Relaxed crystal structures

Y2Ti2O5S2 (I4/mmm), relaxed in PBE:
{"group": "I4/mmm", "cell": {"a": 3.788, "c": 23.043}, "sites": [["Y", "4e", 0, 0, 0.3335], ["Ti", "4e", 0, 0, 0.0785], ["O", "8g", 0, 0.5, 0.0995], ["O", "2a", 0, 0, 0], ["S", "4e", 0, 0, 0.2052]]}

Hf2OS (P63/mmc), relaxed in PBE:
{"group": "P6_3/mmc", "cell": {"a": 3.178, "c": 13.195}, "sites": [["Hf", "4f", "1/3", "2/3", 0.1123], ["O", "2a", 0, 0, 0], ["S", "2d", "1/3", "2/3", 0.75]]}

Sc2OS (P63/mmc), relaxed in PBE:
{"group": "P6_3/mmc", "cell": {"a": 3.371, "c": 11.631}, "sites": [["Sc", "4f", "1/3", "2/3", 0.1017], ["O", "2a", 0, 0, 0], ["S", "2d", "1/3", "2/3", 0.75]]}

Zr2SiOS2 (P4/nmm), relaxed in PBE:
{"group": "P4/nmm", "origin": 2, "cell": {"a": 3.573, "c": 14.611}, "sites": [["Zr", "2c", 0.25, 0.25, 0.0871], ["Zr", "2c", 0.25, 0.25, 0.6502], ["S", "2c", 0.25, 0.25, 0.8359], ["S", "2c", 0.25, 0.25, 0.2884], ["O", "2a", 0.75, 0.25, 0], ["Si", "2b", 0.75, 0.25, 0.5]]}

Zr3Si2OS3 (P4/nmm), relaxed in PBE:
{"group": "P4/nmm", "origin": 2, "cell": {"a": 3.566, "c": 22.754}, "sites": [["Zr", "2c", 0.25, 0.25, 0.0561], ["Zr", "2c", 0.25, 0.25, 0.7751], ["Zr", "2c", 0.25, 0.25, 0.4176], ["S", "2c", 0.25, 0.25, 0.8945], ["S", "2c", 0.25, 0.25, 0.1856], ["S", "2c", 0.25, 0.25, 0.5436], ["O", "2a", 0.75, 0.25, 0], ["Si", "4f", 0.75, 0.25, 0.3215]]}

HfSiS (P4/nmm), relaxed in PBE:
{"group": "P4/nmm", "origin": 2, "cell": {"a": 3.534, "c": 8.054}, "sites": [["Hf", "2c", 0.25, 0.25, 0.2678], ["S", "2c", 0.25, 0.25, 0.6205], ["Si", "2a", 0.75, 0.25, 0]]}

Zr3O4S2 (I4/mmm), relaxed in PBE:
{"group": "I4/mmm", "cell": {"a": 3.612, "c": 17.902}, "sites": [["Zr", "2a", 0, 0, 0], ["Zr", "4e", 0, 0, 0.3583], ["O", "8g", 0, 0.5, 0.0711], ["S", "4e", 0, 0, 0.2047]]}
